Relaxed structures: P2/c GdTaO4(010) on R-3m Sr2NI(0001)

2 cells of GdTaO4(010) on 4 of Sr2NI(0001), with [101] along [1-100]; the film is strained by +3.3% and −1.2% in the plane and −0.8% along its normal. The learned potential PET-MAD placed the film on the substrate, for up to three pairs of terminations. DFT then relaxed up to 6 Å on each side of the interface, with the rest of the substrate held and the rest of the film rigid, and the same atoms of each slab alone.

The interface (16 Gd, 12 I, 12 N, 64 O, 24 Sr and 16 Ta atoms), relaxed in r2SCAN+rVV10:
144
Lattice="-6.0041 -3.4665 0 4.0027 -6.9329 0 0 0 60.48" pbc="T T F"
I 1.967 -5.795 7.456
I -0.034 -2.328 7.456
Sr 1.942 -3.501 9.815
Sr -0.059 -0.034 9.815
Sr 0.043 -6.909 9.885
Sr -1.958 -3.443 9.885
N -1.984 -8.078 11.154
N 1.981 -8.097 11.198
N -3.986 -4.611 11.154
N -0.02 -4.631 11.198
Sr -2.015 -5.787 12.469
Sr 2.015 -5.77 12.495
Sr -4.016 -2.32 12.469
Sr 0.013 -2.304 12.495
I 0 -6.933 15.009
I -2.001 -3.466 15.009
I 2.001 -3.466 15.009
I 0 0 15.009
Sr -2.001 -8.088 17.55
Sr -4.003 -4.622 17.55
Sr 0 -4.622 17.55
Sr -2.001 -1.156 17.55
N -2.001 -5.777 18.865
N 2.001 -5.777 18.865
N -4.003 -2.311 18.865
N 0 -2.311 18.865
Sr 0 -6.933 20.179
Sr -2.001 -3.466 20.179
Sr 2.001 -3.466 20.179
Sr 0 0 20.179
I -2.001 -8.088 22.72
I -4.003 -4.622 22.72
I 0 -4.622 22.72
I -2.001 -1.156 22.72
Sr 0.009 -9.229 25.245
Sr 1.992 -5.779 25.24
Sr -0.009 -2.316 25.233
Sr -1.983 -5.774 25.259
N -1.984 -10.383 26.515
N -3.987 -6.926 26.542
N -0.021 -6.94 26.564
N -2.009 -3.473 26.559
Sr -4.035 -4.626 27.814
Sr -2.037 -8.118 27.85
Sr 0.046 -4.586 27.901
Sr -1.961 -1.136 27.879
I 1.999 -5.816 30.218
I 0.058 -2.225 30.209
O -1.219 -9.856 32.395
O -3.661 -6.807 32.448
O -0.262 -4.694 32.446
O -2.708 -1.637 32.396
Gd 3.04 -7.48 33.272
Gd -1.963 -5.747 33.422
Ta 0.038 -9.213 33.562
Ta 1.038 -4.015 33.561
O 1.965 -5.67 34.242
O 0.112 -2.358 34.24
O -0.887 -7.566 34.264
O -3.04 -3.928 34.263
O 1.433 -8.257 35.053
O -3.6 -6.536 35.087
O -0.327 -4.959 35.087
O -5.36 -3.237 35.052
Ta 0.555 -6.618 35.722
Ta -4.481 -4.875 35.722
Gd -2.459 -8.352 36.095
Gd -1.467 -3.141 36.095
O -0.833 -6.971 36.92
O 1.927 -6.261 36.928
O -3.093 -4.522 36.919
O 0.152 -1.766 36.928
O -1.347 -9.554 37.83
O -3.579 -7.14 37.833
O -0.346 -4.354 37.83
O -2.578 -1.94 37.833
Gd 3.04 -7.48 38.665
Gd -1.963 -5.747 38.665
Ta 0.038 -9.214 39.052
Ta 1.038 -4.014 39.052
O -0.853 -7.567 39.759
O 1.929 -5.661 39.755
O -3.074 -3.928 39.755
O 0.148 -2.367 39.759
O 1.428 -8.263 40.434
O -3.575 -6.529 40.434
O -0.352 -4.967 40.429
O -5.355 -3.234 40.429
Ta 0.537 -6.614 41.136
Ta -4.466 -4.881 41.136
Gd -2.465 -8.347 41.522
Gd -1.464 -3.148 41.522
O -0.847 -6.955 42.357
O 1.924 -6.273 42.356
O -3.079 -4.54 42.356
O 0.154 -1.755 42.357
O -1.347 -9.554 43.249
O -0.346 -4.354 43.249
O -3.579 -7.14 43.252
O -2.578 -1.94 43.252
Gd 3.04 -7.48 44.084
Gd -1.963 -5.747 44.084
Ta 0.038 -9.214 44.471
Ta 1.038 -4.014 44.471
O -0.853 -7.567 45.177
O 1.929 -5.661 45.174
O -3.074 -3.928 45.174
O 0.148 -2.367 45.177
O -0.352 -4.967 45.848
O -5.355 -3.234 45.848
O 1.428 -8.263 45.852
O -3.575 -6.529 45.852
Ta 0.537 -6.614 46.554
Ta -4.466 -4.881 46.554
Gd -2.465 -8.347 46.941
Gd -1.464 -3.148 46.941
O -0.847 -6.955 47.775
O 1.924 -6.273 47.775
O -3.079 -4.54 47.775
O 0.154 -1.755 47.775
O -1.357 -9.573 48.65
O -3.568 -7.123 48.654
O -0.357 -4.373 48.65
O -2.567 -1.923 48.654
Gd 3.041 -7.48 49.479
Gd -1.962 -5.747 49.479
Ta 0.037 -9.215 49.84
Ta 1.038 -4.015 49.84
O -0.851 -7.574 50.498
O 1.927 -5.656 50.494
O -3.076 -3.922 50.494
O 0.15 -2.375 50.498
O 1.47 -8.257 51.321
O -3.534 -6.524 51.321
O -0.397 -4.976 51.315
O -5.4 -3.243 51.315
Ta 0.535 -6.617 52.029
Ta -4.469 -4.884 52.029
Gd -2.465 -8.349 52.164
Gd -1.465 -3.149 52.164
O -0.761 -7.306 53.137
O 1.831 -5.924 53.134
O -3.172 -4.191 53.134
O 0.24 -2.107 53.137

The strained slab of P2/c GdTaO4(010) alone (16 Gd, 64 O and 16 Ta atoms), relaxed in r2SCAN+rVV10:
96
Lattice="-6.0041 -3.4665 0 4.0027 -6.9329 0 0 0 34.56" pbc="T T F"
O -1.238 -9.883 6.892
O -3.681 -6.802 6.892
O -0.237 -4.683 6.892
O -2.68 -1.603 6.892
Gd 3.044 -7.476 7.839
Gd -1.959 -5.743 7.839
Ta 0.042 -9.209 8.021
Ta 1.043 -4.01 8.021
O -0.885 -7.561 8.726
O 1.97 -5.658 8.726
O -3.033 -3.924 8.726
O 0.116 -2.361 8.726
O 1.425 -8.255 9.546
O -3.579 -6.522 9.546
O -0.34 -4.963 9.546
O -5.343 -3.23 9.546
Ta 0.542 -6.609 10.2
Ta -4.461 -4.876 10.2
Gd -2.46 -8.343 10.569
Gd -1.459 -3.143 10.569
O -0.836 -6.967 11.402
O 1.922 -6.253 11.401
O -3.082 -4.519 11.401
O 0.164 -1.767 11.402
O -1.343 -9.55 12.306
O -3.575 -7.136 12.309
O -0.343 -4.35 12.306
O -2.575 -1.936 12.309
Gd 3.044 -7.476 13.141
Gd -1.959 -5.743 13.141
Ta 0.041 -9.21 13.528
Ta 1.042 -4.01 13.528
O -0.85 -7.563 14.235
O 1.933 -5.657 14.231
O -3.071 -3.924 14.231
O 0.151 -2.363 14.235
O 1.432 -8.259 14.909
O -3.572 -6.525 14.909
O -0.348 -4.963 14.905
O -5.352 -3.23 14.905
Ta 0.541 -6.61 15.612
Ta -4.463 -4.877 15.612
Gd -2.461 -8.343 15.998
Gd -1.461 -3.144 15.998
O -0.843 -6.951 16.832
O 1.928 -6.269 16.832
O -3.076 -4.536 16.832
O 0.157 -1.751 16.832
O -1.343 -9.55 17.725
O -3.575 -7.136 17.728
O -0.343 -4.35 17.725
O -2.575 -1.936 17.728
Gd 3.044 -7.476 18.559
Gd -1.959 -5.743 18.559
Ta 0.041 -9.21 18.947
Ta 1.042 -4.01 18.947
O 1.933 -5.657 19.65
O -3.071 -3.924 19.65
O -0.85 -7.563 19.653
O 0.151 -2.363 19.653
O 1.432 -8.259 20.328
O -3.572 -6.525 20.328
O -0.348 -4.963 20.324
O -5.352 -3.23 20.324
Ta 0.541 -6.61 21.03
Ta -4.463 -4.877 21.03
Gd -2.461 -8.343 21.417
Gd -1.461 -3.144 21.417
O -0.843 -6.951 22.251
O 1.928 -6.269 22.25
O -3.076 -4.536 22.25
O 0.157 -1.751 22.251
O -1.354 -9.569 23.126
O -3.564 -7.119 23.13
O -0.353 -4.369 23.126
O -2.564 -1.919 23.13
Gd 3.045 -7.476 23.955
Gd -1.959 -5.743 23.955
Ta 0.041 -9.211 24.316
Ta 1.042 -4.011 24.316
O -0.847 -7.57 24.973
O 1.931 -5.652 24.97
O -3.073 -3.918 24.97
O 0.153 -2.371 24.973
O 1.473 -8.253 25.796
O -3.53 -6.52 25.796
O -0.393 -4.972 25.791
O -5.396 -3.239 25.791
Ta 0.538 -6.613 26.505
Ta -4.465 -4.88 26.505
Gd -2.462 -8.345 26.64
Gd -1.461 -3.145 26.64
O -0.757 -7.302 27.613
O 1.835 -5.92 27.61
O -3.169 -4.187 27.61
O 0.244 -2.103 27.613
